Relaxed structures: amorphous SiO2/HfO2 with an oxide layer of 50% Nd and 50% Ta

Each slab has the added oxide between SiO2 below and HfO2 above. Learned potentials melted, quenched and relaxed it. DFT then relaxed only its middle, for up to 12 steps.

A slab (Hf24Nd4O112Si24Ta4), relaxed in r2SCAN:
168
Lattice="10.5 0 0 0 10.5 0 0 0 29" pbc="T T F"
O 1.002 2.716 5.012
O 2.278 7.878 5.034
O 2.104 0.169 5.075
O 9.487 4.816 5.129
O 1.642 5.239 5.141
O 3.65 2.209 5.277
O 10.461 9.365 5.337
Si 2.14 1.703 5.627
Si 0.465 4.179 5.554
Si 1.547 9.244 5.616
O 4.192 6.049 5.719
Si 2.596 6.413 5.739
O 9.032 7.354 5.72
O 7.857 9.764 5.683
O 6.905 5.936 5.777
O 5.622 3.816 5.876
O 6.033 1.217 6.049
Si 8.516 5.862 5.99
Si 9.152 8.893 6.148
Si 4.952 2.414 6.225
Si 5.515 5.344 6.392
Si 6.982 0.121 6.751
O 0.287 3.91 7.145
O 1.738 9.137 7.219
O 2.01 1.713 7.263
O 2.138 6.531 7.294
O 8.753 5.523 7.554
O 6.092 9.52 7.581
O 8.085 0.843 7.735
O 4.447 2.524 7.776
O 9.304 9.105 7.784
O 5.449 5.414 8.028
O 3.814 0.083 8.143
Si 2.284 7.912 8.116
Si 9.769 4.477 8.245
Si 3.244 1.565 8.305
O 3.886 8.082 8.365
Si 4.805 9.402 8.552
Si 8.984 10.38 8.749
O 8.837 3.29 8.874
O 1.381 7.831 9.432
O 0.014 5.073 9.533
O 10.331 0.435 9.55
Si 5.43 5.126 9.616
O 2.823 2.039 9.77
O 8.014 10.004 9.996
O 4.333 4.068 10.107
O 6.836 4.524 10.081
O 5.268 9.535 10.065
Si 7.981 3.423 10.241
O 5.074 6.44 10.475
O 7.383 1.991 10.633
Si 3.186 3.235 10.788
Si 1.335 7.874 11.04
O 1.948 4.201 11.116
Si 0.172 0.268 11.178
Si 7.794 0.538 11.25
O 8.953 3.974 11.44
Ta 0.25 4.892 11.452
O 2.827 7.538 11.514
O 0.68 9.264 11.493
O 0.354 6.734 11.665
Si 5.196 9.737 11.662
O 1.375 1.19 11.78
Si 4.324 6.978 11.805
O 3.841 0.045 11.942
O 9.275 0.65 11.947
O 6.545 -0.001 12.112
O 3.58 2.579 12.232
O 5.103 8.287 12.345
Si 2.816 1.112 12.582
O 4.242 5.9 13.01
O 0.056 4.319 13.245
O 7.235 2.686 13.536
Ta 8.639 3.843 13.871
O 2.637 0.945 14.107
Nd 5.303 3.862 14.057
O 7.51 5.262 14.143
O 1.863 6.622 14.571
O 7.758 9.093 14.603
Ta 3.877 6.964 14.86
O 5.608 7.429 14.923
O 1.062 9.805 15.3
Si 1.858 0.678 15.548
O 4.123 2.826 15.481
O 9.29 3.541 15.49
O 5.101 10.275 15.454
Nd 1.486 4.306 15.69
O 1.034 2.036 15.82
Nd 7.798 7.059 15.763
Ta 6.896 10.127 15.831
O 4.08 5.501 15.899
Hf 0.942 7.903 15.92
O 3.132 8.289 16.03
O 10.284 6.054 16.184
O 7.834 1.124 16.355
O 9.58 8.535 16.573
O 2.94 0.54 16.788
O 6.532 8.892 17.278
Hf 4.185 2.293 17.4
Hf 4.319 9.427 17.367
Nd 9.552 2.193 17.472
O 6.447 6.361 17.509
O 3.113 4.083 17.653
O 0.651 4.02 17.802
O 5.683 3.673 17.878
O 1.131 7.483 17.949
O 5.331 0.664 17.957
O 0.249 0.268 18.084
Hf 4.641 5.507 18.095
Hf 10 5.683 18.204
O 4.199 7.515 18.305
O 8.547 4.386 18.363
Hf 9.813 9.006 18.489
O 8.756 7.156 18.829
O 3.025 9.534 19.02
O 2.973 2.066 19.096
O 8.055 1.968 19.219
Hf 6.801 7.586 19.179
O 8.144 9.585 19.233
Hf 7.001 3.703 19.442
Hf 1.92 3.897 19.417
Hf 1.684 0.541 19.461
Hf 6.698 0.484 19.474
Hf 2.406 7.58 19.516
O 3.158 5.642 19.608
O 0.591 2.279 19.945
O 0.579 5.608 19.91
O 5.951 5.671 19.855
O 5.705 9.162 19.929
O 5.691 2.212 20.037
O 0.711 9.08 19.997
O 1.751 0.443 21.576
O 6.998 0.439 21.564
O 1.754 3.941 21.582
O 7.001 3.946 21.566
O 1.751 7.436 21.575
O 7 7.437 21.57
O 4.471 0.431 21.764
O 9.727 0.441 21.765
O 4.477 3.934 21.773
O 9.728 3.938 21.77
O 4.475 7.432 21.77
O 9.726 7.439 21.764
Hf 5.588 2.183 22.047
Hf 0.345 2.189 22.064
Hf 0.345 5.689 22.061
Hf 5.594 5.684 22.058
Hf 0.343 9.188 22.055
Hf 5.589 9.184 22.053
Hf 8.254 0.438 23.149
Hf 3.007 0.431 23.16
Hf 3.01 3.931 23.166
Hf 8.255 3.938 23.152
Hf 3.007 7.43 23.161
Hf 8.258 7.438 23.152
O 1.715 2.183 23.539
O 6.963 2.191 23.515
O 1.715 5.69 23.538
O 6.965 5.689 23.531
O 1.716 9.188 23.527
O 6.963 9.194 23.522
O 4.159 2.178 23.583
O 9.403 2.187 23.585
O 4.159 5.68 23.588
O 9.404 5.69 23.579
O 4.158 9.181 23.586
O 9.404 9.188 23.578

A slab (Hf24Nd4O112Si24Ta4), relaxed in r2SCAN:
168
Lattice="10.5 0 0 0 10.5 0 0 0 30" pbc="T T F"
O 3.56 4.599 5.387
O 1.228 3.155 5.59
O 6.222 5.467 5.641
O 5.62 2.829 5.713
O 1.014 5.761 5.74
O 0.452 0.403 5.984
Si 5.069 4.354 6.033
Si 2.032 4.522 6.038
O 6.392 0.08 6.098
O 8.871 6.285 6.054
O 6.923 8.059 6.162
O 0.21 8.219 6.245
Si 7.275 6.494 6.396
Si 10.4 6.647 6.541
Si 0.953 1.858 6.551
Si 6.131 1.59 6.665
Si 10.399 9.663 6.917
Si 7.186 9.444 6.977
O 8.786 9.761 7.087
O 2.431 1.623 7.16
O 7.603 1.926 7.224
O 10.278 2.245 7.605
O 4.848 4.446 7.64
O 2.263 4.556 7.651
O 5.017 1.381 7.818
O 8.531 4.134 7.98
O 7.056 6.276 7.987
Si 8.781 2.547 8.112
O 0.083 6.417 8.151
Si 3.51 1.493 8.352
O 0.661 9.747 8.363
O 6.623 9.384 8.512
Si 3.548 4.322 8.609
Si 7.683 5.137 8.918
O 3.064 0.186 9.162
O 3.448 2.837 9.257
O 8.578 1.999 9.597
Si 1.68 9.925 9.622
O 3.634 5.428 9.734
Si 10.496 6.522 9.709
O 6.717 4.561 10.049
O 8.893 5.888 9.995
O 2.314 8.532 10.14
Si 6.428 9.237 10.103
O 10.019 7.904 10.405
O 1.166 5.809 10.476
O 7.297 7.932 10.54
O 4.924 8.839 10.451
O 7.097 0.047 10.772
O 0.831 0.099 10.794
Si 7.958 1.415 10.995
Si 2.698 5.675 11.019
Si 8.633 7.307 11.051
Si 3.538 8.502 11.258
O 6.924 2.485 11.601
Si 6.721 4.099 11.687
O 3.375 6.924 11.75
O 9.241 1.182 11.929
O 2.635 4.374 11.983
Si 0.288 0.738 12.188
O 1.344 1.941 12.43
O 5.292 4.45 12.356
O 7.926 4.817 12.426
O 3.419 9.399 12.539
O 0.064 4.128 12.615
O 8.839 7.164 12.611
Si 1.494 3.479 12.87
O 6.309 7.762 13.421
O 0.219 10.271 13.471
Ta 4.082 4.502 13.9
Ta 9.366 5.03 13.89
Si 7.802 7.689 13.875
O 2.393 3.575 14.222
O 8.424 9.142 14.16
Nd 4.425 8.561 14.403
O 0.35 5.866 14.549
O 3.782 6.141 14.617
Si 9.797 9.797 14.75
O 8.896 3.639 14.927
O 8.157 6.446 14.891
O 5.06 3.557 15.083
O 0.099 8.715 15.656
O 9.326 0.451 15.795
O 5.175 10.161 15.888
O 2.92 8.675 16.15
Nd 1.51 6.846 16.347
O 0.522 3.162 16.617
O 7.234 8.155 16.624
O 7.167 2.252 16.681
O 2.399 1.056 16.753
Hf 9.083 2.955 16.887
O 6.394 5.298 16.929
O 9.466 5.451 16.994
Ta 7.793 6.471 17.027
Hf 5.593 3.37 17.087
Hf 3.7 10.137 17.243
Nd 7.063 10.442 17.233
O 3.639 4.188 17.379
Hf 2.135 2.826 17.544
Nd 0.083 9.977 17.622
O 4.834 1.641 18.134
O 9.326 1.439 18.302
O 3.016 6.9 18.336
O 0.39 7.375 18.327
O 8.645 9.407 18.645
O 8.624 3.809 18.705
O 5.194 9.481 18.661
O 2.167 9.728 18.682
O 1.422 4.697 18.827
Hf 9.952 5.383 19.04
O 8.265 6.686 18.978
O 5.735 3.932 19.065
Hf 4.061 5.374 19.12
O 1.692 2.106 19.376
O 5.446 6.74 19.724
Hf 1.807 7.612 19.888
Hf 5.116 2.268 20.074
Hf 8.923 2.302 20.111
Hf 8.943 8.277 20.177
Hf 1.768 0.246 20.332
Ta 5.236 8.483 20.267
O 3.661 3.676 20.36
O 0.358 9.134 20.358
O 7.008 1.595 20.558
O 10.178 3.897 20.634
Hf 1.695 3.877 20.655
O 2.906 6.001 20.737
O 10.447 6.551 20.708
O 3.365 8.808 20.692
O 7.022 8.854 20.746
O 3.592 1 20.809
O 10.402 1.093 20.831
O 1.675 2.419 22.383
O 5.178 2.423 22.38
O 8.669 2.426 22.384
O 1.691 7.669 22.376
O 5.185 7.672 22.376
O 8.677 7.673 22.382
O 1.684 5.141 22.575
O 5.184 5.144 22.578
O 8.684 5.147 22.585
O 1.68 10.393 22.572
O 5.184 10.397 22.571
O 8.682 10.396 22.574
Hf 3.432 1.011 22.86
Hf 6.932 1.015 22.863
Hf 10.431 1.009 22.865
Hf 3.435 6.26 22.862
Hf 6.932 6.263 22.868
Hf 10.436 6.257 22.865
Hf 1.681 3.673 23.968
Hf 5.18 3.673 23.968
Hf 8.679 3.674 23.972
Hf 1.686 8.922 23.961
Hf 5.185 8.925 23.96
Hf 8.683 8.926 23.965
O 3.431 2.379 24.335
O 6.925 2.381 24.341
O 10.426 2.377 24.338
O 3.439 7.63 24.333
O 6.929 7.632 24.34
O 10.441 7.628 24.332
O 3.43 4.823 24.393
O 6.93 4.824 24.397
O 10.436 4.819 24.398
O 3.433 10.072 24.385
O 6.935 10.075 24.388
O 10.434 10.069 24.391

A slab (Hf24Nd4O112Si24Ta4), relaxed in r2SCAN:
168
Lattice="10.5 0 0 0 10.5 0 0 0 30" pbc="T T F"
O 8.038 7.598 5.45
O 1.297 8.131 5.535
O 9.515 9.741 5.473
O 1.598 0.231 5.7
O 1.614 5.299 5.653
O 8.597 4.931 5.835
O 2.584 2.646 5.949
O 6.602 9.758 5.929
Si 0.568 9.525 6.033
Si 8.099 9.102 6.08
O 4.185 0.449 6.411
O 0.085 3.268 6.447
Si 8.619 6.443 6.414
Si 1.216 6.733 6.376
Si 2.69 1.112 6.532
Si 1.607 3.85 6.457
O 10.165 6.702 6.815
Si 9.147 3.828 6.911
O 7.977 2.748 7.077
Si 5.559 10.349 7.069
O 2.138 6.81 7.711
O 8.351 9.051 7.692
O 0.426 9.484 7.659
O 6.371 1.012 7.816
O 7.773 6.522 7.787
O 2.039 4.202 7.976
O 2.243 1.185 8.102
O 9.152 0.88 8.277
Si 7.746 1.691 8.273
O 5.19 9.317 8.3
O 9.245 4.48 8.419
Si 9.56 9.828 8.447
Si 2.451 5.575 8.724
O 6.657 4.666 9.046
Si 8.066 5.465 8.967
O 4.051 5.562 8.969
Si 2.527 1.203 9.675
Si 5.222 4.747 9.802
Si 4.871 9.721 9.836
O 3.98 0.554 9.904
O 7.52 1.998 9.856
O 1.486 5.652 9.994
O 9.574 9.409 10.001
O 5.001 3.194 10.239
O 8.419 6.217 10.335
O 2.444 2.656 10.406
O 1.465 0.282 10.477
O 4.175 8.477 10.584
O 6.237 10.175 10.598
Si 6.987 1.045 11.059
O 5.437 5.187 11.389
Si 1.387 5.803 11.597
Si 9.265 9.688 11.564
Si 8.896 6.7 11.788
O 8.255 0.413 11.853
Si 5.42 3.51 11.865
O 10.459 6.423 11.946
O 2.569 6.828 11.933
Si 2.46 2.936 12.01
Si 3.473 8.177 12.038
Si 1.522 0.097 12.117
O 6.143 1.96 12.099
O 8.55 8.291 12.075
O 1.644 4.328 12.259
O 2.639 9.497 12.448
O 0.062 9.987 12.45
O 3.948 3.307 12.637
O 1.858 1.594 12.701
O 8.067 5.986 12.953
O 4.515 7.743 13.138
O 6.479 3.894 13.324
Nd 6.45 8.412 13.953
Si 7.249 5.158 14.099
O 5.767 0.295 14.32
Nd 3.539 5.503 14.255
O 1.498 6.196 14.444
Ta 6.448 2.021 14.617
O 8.314 2.136 14.593
O 6.143 6.163 14.717
O 1.444 10.329 15.161
O 8.214 4.777 15.344
O 5.335 3.408 15.51
O 2.588 3.719 15.492
O 4.773 8.473 15.786
O 7.261 9.12 15.866
Nd 0.104 5.806 16
O 9.977 8.181 16.316
O 3.967 1.194 16.364
O 6.774 1.432 16.406
O 4.057 5.884 16.481
Hf 5.393 10.253 16.547
Hf 8.848 2.074 16.574
Ta 0.857 9.53 16.59
Ta 3.72 2.972 16.715
O 9.563 0.21 16.847
O 10.373 3.351 16.928
O 2.051 8.002 16.858
Nd 6.419 5.15 17.117
Ta 3.884 7.594 17.259
Hf 8.399 8.9 17.431
O 7.866 3.227 17.995
O 8.206 6.875 17.963
O 4.006 9.553 17.967
O 4.894 3.664 18.143
O 1.083 5.585 18.085
O 6.611 9.918 18.123
O 5.604 7.009 18.291
O 2.525 2.909 18.351
O 1.265 10.244 18.398
Hf 0.686 3.677 18.737
O 3.329 7.064 19.136
O 8.831 9.825 19.321
O 10.013 1.999 19.531
O 9.715 4.693 19.762
Hf 1.512 6.617 19.78
O 10.267 7.524 19.764
Hf 3.343 10.186 19.844
O 4.533 1.32 19.934
Hf 8.28 3.156 19.934
Hf 3.852 3.275 19.948
Hf 8.627 6.512 19.898
Hf 0.141 0.046 19.974
Hf 6.76 10.042 20.023
Hf 5.091 6.882 20.214
O 1.95 4.683 20.421
O 7.314 4.94 20.449
O 4.925 8.989 20.353
O 1.869 1.129 20.536
O 7.302 1.441 20.515
O 4.721 4.958 20.452
O 7.203 8.027 20.493
O 1.909 8.682 20.529
O 3.361 3.143 22.128
O 8.613 3.142 22.131
O 3.363 6.643 22.124
O 8.615 6.641 22.13
O 3.363 10.143 22.125
O 8.613 10.143 22.13
O 0.833 3.143 22.322
O 6.083 3.141 22.321
O 0.834 6.643 22.321
O 6.087 6.641 22.321
O 0.835 10.143 22.318
O 6.085 10.143 22.322
Hf 1.949 1.394 22.609
Hf 7.201 1.393 22.614
Hf 1.948 4.894 22.608
Hf 7.2 4.891 22.612
Hf 1.95 8.393 22.607
Hf 7.201 8.392 22.611
Hf 4.612 3.14 23.712
Hf 9.863 3.142 23.716
Hf 4.613 6.641 23.709
Hf 9.864 6.642 23.714
Hf 4.613 10.141 23.711
Hf 9.866 10.141 23.713
O 0.511 1.391 24.135
O 3.318 1.394 24.084
O 5.76 1.391 24.139
O 8.569 1.394 24.089
O 0.51 4.893 24.136
O 3.317 4.897 24.083
O 5.758 4.89 24.134
O 8.568 4.894 24.088
O 0.512 8.393 24.134
O 3.319 8.396 24.081
O 5.76 8.391 24.134
O 8.569 8.395 24.087

A slab (Hf24Nd4O112Si24Ta4), relaxed in r2SCAN:
168
Lattice="10.5 0 0 0 10.5 0 0 0 30" pbc="T T F"
O 3.55 8.438 5.409
O 6.117 7.909 5.47
O 8.722 7.001 5.641
O 0.806 8.001 5.603
O 2.307 5.9 5.85
Si 2.321 7.546 6.031
O 5.354 0.035 6.068
O 6.654 5.325 6.111
Si 4.986 8.916 6.095
Si 7.18 6.887 6.201
O 6.625 2.439 6.472
Si 10.06 7.42 6.507
O 7.717 10.283 6.937
Si 6.469 0.862 6.993
O 0.992 3.598 7.044
Si 6.401 3.985 7.054
Si 1.484 5.181 7.098
O 0.138 6.085 7.268
O 4.889 4.062 7.623
O 2.421 7.739 7.646
O 9.618 8.591 7.559
O 7.299 7.582 7.687
O 4.834 8.659 7.702
Si 8.091 9.01 7.924
O 7.447 4.266 8.253
O 2.571 5.163 8.324
Si 1.266 2.675 8.379
O 0.709 1.144 8.491
Si 3.432 8.661 8.496
O 2.777 10.134 8.488
O 6.251 1.048 8.617
O 2.889 2.609 8.57
Si 3.678 4.028 8.69
Si 1.534 0.08 9.393
O 8.319 9.34 9.504
O 0.584 3.508 9.564
O 0.599 9.307 9.623
Si 7.376 4.24 9.877
O 3.607 8.13 10.024
Si 6.014 1.43 10.185
O 4.16 4.368 10.152
O 6.826 2.818 10.382
O 8.851 4.499 10.395
Si 9.683 9.113 10.385
O 4.457 1.678 10.536
O 6.454 5.363 10.616
O 2.043 0.682 10.814
Si 10.242 3.874 10.853
O 9.78 7.575 10.913
O 6.65 0.375 11.22
Si 5.026 5.026 11.311
Si 3.098 1.771 11.468
O 9.761 10.282 11.504
Si 3.363 7.651 11.565
O 0.39 5.106 11.714
O 10.032 2.594 11.822
O 2.399 3.148 11.846
O 1.773 7.328 11.768
O 4.337 6.367 11.874
Si 0.27 6.74 11.9
Si 9.847 1.073 12.497
O 5.163 4.024 12.582
O 3.799 8.651 12.734
Si 7.004 0.305 12.826
O 3.589 1.231 12.931
O 8.387 1.106 13.155
O 10.119 6.927 13.346
O 6.999 9.316 13.357
O 0.577 1.016 13.511
O 5.936 1.211 13.621
Nd 1.098 3.585 13.84
Ta 4.803 2.679 13.86
Nd 2.372 10.041 13.963
Nd 5.621 7.926 14.342
O 1.681 5.651 14.644
Si 9.296 6.257 14.576
O 7.846 6.901 14.704
O 9.457 4.643 14.787
O 3.235 2.981 14.927
O 5.985 3.204 15.183
O 4.568 9.682 15.516
O 1.637 8.566 15.561
O 2.186 0.55 15.999
O 10.082 6.722 15.968
Ta 1.742 6.739 16.132
O 3.65 6.681 16.126
O 0.821 3.274 16.222
O 6.208 7.554 16.571
Hf 2.483 2.335 16.817
O 10.055 9.797 16.78
O 4.758 1.5 16.909
Nd 8.405 8.12 16.915
O 8.069 3.261 17.027
Hf 9.816 4.498 16.964
Si 4.719 10.319 16.99
Ta 6.256 2.922 17.104
O 5.298 4.451 17.312
Ta 1.262 9.823 17.319
Hf 5.029 6.371 17.529
O 1.108 5.456 17.646
O 6.086 9.963 17.811
O 1.492 7.877 17.89
O 3.455 9.902 18.004
O 1.204 1.354 18.071
O 8.745 5.998 18.092
O 3.073 2.941 18.746
O 9.879 3.468 18.919
O 3.51 6.29 18.945
O 8.425 9.515 18.926
O 6.347 2.595 19.062
O 6.253 6.39 19.238
O 1.051 9.757 19.367
Hf 1.379 6.468 19.471
Hf 1.068 2.537 19.717
Hf 6.438 9.78 19.793
Hf 8.326 2.627 20.011
Hf 8.243 6.343 19.987
O 10.1 7.401 20.065
Hf 3.17 9.757 20.067
O 4.842 0.591 20.159
Hf 4.389 2.606 20.201
O 4.855 8.514 20.155
O 9.998 1.292 20.326
Hf 9.782 9.675 20.279
O 1.588 4.547 20.499
Hf 4.662 6.396 20.518
O 7.807 4.471 20.647
O 7.459 0.868 20.678
O 2.365 1.17 20.675
O 4.887 4.437 20.692
O 2.337 7.894 20.677
O 7.446 8.09 20.723
O 8.738 2.749 22.267
O 3.489 2.752 22.268
O 3.49 6.241 22.267
O 8.739 6.246 22.266
O 3.492 9.742 22.262
O 8.745 9.744 22.266
O 0.959 2.744 22.458
O 6.21 2.746 22.461
O 0.96 6.243 22.458
O 6.211 6.244 22.463
O 0.965 9.745 22.465
O 6.215 9.743 22.455
Hf 2.076 0.996 22.747
Hf 7.328 0.996 22.743
Hf 2.079 4.495 22.749
Hf 7.328 4.495 22.749
Hf 2.079 7.993 22.745
Hf 7.331 7.994 22.749
Hf 4.744 9.742 23.847
Hf 4.741 2.744 23.854
Hf 9.99 2.745 23.852
Hf 4.742 6.242 23.855
Hf 9.993 6.244 23.852
Hf 9.992 9.743 23.854
O 3.445 0.997 24.218
O 8.692 0.998 24.22
O 3.446 4.502 24.228
O 8.697 4.502 24.225
O 3.448 7.995 24.217
O 8.699 7.996 24.224
O 0.635 0.996 24.276
O 5.886 0.992 24.268
O 0.64 4.492 24.275
O 5.89 4.491 24.279
O 0.641 7.992 24.275
O 5.891 7.996 24.275

A slab (Hf24Nd4O112Si24Ta4), relaxed in r2SCAN:
168
Lattice="10.5 0 0 0 10.5 0 0 0 30" pbc="T T F"
O 10.174 3.996 5.461
O 0.719 6.55 5.529
O 10.313 9.225 5.622
O 7.575 3.194 5.763
O 2.319 4.42 5.84
O 6.128 1.006 5.939
O 9.475 1.37 5.853
O 4.923 3.544 6.114
Si 0.816 5 6.094
Si 9.132 2.937 6.17
Si 0.765 8.012 6.233
O 2.261 8.677 6.293
Si 6.217 2.586 6.44
O 4.152 6.164 6.382
Si 10.264 0.127 6.506
O 5.412 8.695 6.516
Si 3.755 4.588 6.613
O 3.888 0.28 6.693
O 1.303 0.606 6.722
Si 5.433 10.312 6.834
Si 2.505 10.096 7.095
Si 4.936 7.294 7.259
O 0.504 5.069 7.692
O 6.242 6.45 7.706
O 9.269 3.171 7.774
O 0.287 7.834 7.777
O 9.679 10.195 7.969
O 6.409 2.52 8.066
O 8.171 8.088 8.127
O 3.454 4.271 8.176
O 6.099 10.469 8.316
Si 9.619 8.668 8.527
Si 9.75 4.507 8.559
O 4.032 7.667 8.563
O 8.523 5.543 8.685
Si 7.463 6.754 8.698
O 2.544 9.824 8.687
Si 6.594 1.3 9.127
Si 3.33 8.719 9.591
Si 4.013 4.315 9.697
O 8.032 1.166 9.816
O 5.538 4.742 9.756
O 10.07 4.162 10.107
O 9.672 8.58 10.109
O 5.45 1.576 10.245
O 6.889 6.894 10.194
O 0.202 1.336 10.378
O 4.374 9.628 10.455
O 2.886 1.428 10.632
O 2.437 7.878 10.651
Si 4.29 0.685 10.931
Si 6.45 5.498 10.914
Si 9.189 1.226 10.979
O 3.309 4.157 11.024
O 7.682 4.548 11.222
Si 1.465 1.109 11.367
Si 9.231 4.098 11.536
Si 9.346 8.753 11.696
O 1.567 10.046 11.689
O 8.964 2.519 11.91
O 9.121 10.362 11.863
Si 1.767 8.505 12.03
O 5.588 5.823 12.204
O 0.217 7.967 12.258
O 8.168 7.978 12.427
O 4.586 0.676 12.49
O 9.885 4.948 12.693
O 1.23 1.837 12.789
O 2.575 8.35 13.364
Nd 6.122 7.711 13.522
Nd 4.673 4.115 13.6
Si 4.529 0.654 14.102
O 2.673 3.502 14.118
Nd 9.889 6.636 14.157
Si 1.868 2.152 14.255
O 7.59 6.132 14.389
O 2.937 0.841 14.544
O 5.438 1.934 14.506
O 4.288 6.119 14.627
O 10.109 9.178 14.556
O 4.894 9.648 14.584
O 7.346 9.1 15.085
O 1.485 6.787 15.373
Nd 1.847 9.276 15.401
O 0.863 1.96 15.488
O 6.137 4.103 15.812
Ta 8.973 9.657 15.971
O 8.019 0.933 16.06
Ta 7.164 5.642 16.127
Ta 3.102 6.256 16.085
O 6.146 7.22 16.304
Hf 6.461 2.103 16.418
O 8.882 4.905 16.427
Hf 5.784 9.177 16.434
O 9.297 7.762 16.568
O 3.797 8.067 16.551
O 3.262 4.52 16.724
O 5.17 0.65 16.753
O 0.128 10.348 16.78
Ta 0.747 1.646 17.481
O 2.526 1.984 17.839
O 7.749 9.292 17.948
O 10.49 3.239 17.964
O 7.519 2.816 18.079
O 2.309 6.566 18.107
O 7.532 6.031 18.221
O 5.002 2.607 18.325
O 2.602 9.625 18.256
Hf 8.912 4.29 18.395
O 4.802 6.012 18.407
O 5.185 9.407 18.412
Hf 3.99 0.733 18.63
Hf 3.813 4.245 18.648
Hf 9.02 7.621 18.558
Hf 3.866 7.866 18.765
O 0.291 0.787 19.129
O 10.044 5.826 19.07
O 0.181 8.216 19.465
Hf 1.319 6.293 19.833
Hf 6.536 2.539 19.894
Hf 6.315 6.03 19.931
Hf 6.738 9.658 19.858
Hf 1.358 9.85 19.874
O 5.442 0.793 20.031
O 2.497 4.629 20.094
O 5.331 4.278 20.15
O 5.362 7.787 20.183
O 2.844 0.686 20.321
O 7.865 0.835 20.303
O 7.928 4.297 20.252
O 2.597 7.894 20.349
O 7.915 7.857 20.269
O 1.489 2.625 21.969
O 6.74 2.627 21.973
O 1.48 6.111 21.972
O 6.73 6.111 21.973
O 1.487 9.615 21.971
O 6.739 9.614 21.971
O 4.014 2.62 22.166
O 9.263 2.616 22.163
O 4.006 6.119 22.172
O 9.257 6.113 22.168
O 4.01 9.616 22.167
O 9.264 9.611 22.16
Hf 2.899 0.869 22.455
Hf 8.15 0.863 22.453
Hf 2.893 4.367 22.458
Hf 8.14 4.363 22.459
Hf 2.893 7.866 22.459
Hf 8.145 7.862 22.456
Hf 0.231 2.616 23.551
Hf 5.482 2.619 23.556
Hf 0.226 6.111 23.555
Hf 5.477 6.116 23.559
Hf 0.23 9.612 23.551
Hf 5.48 9.616 23.553
O 1.521 0.868 23.92
O 6.773 0.868 23.92
O 1.517 4.365 23.929
O 6.767 4.367 23.934
O 1.518 7.864 23.926
O 6.77 7.864 23.924
O 4.333 0.867 23.981
O 9.582 0.862 23.978
O 4.326 4.367 23.988
O 9.576 4.363 23.985
O 4.328 7.871 23.989
O 9.578 7.864 23.984
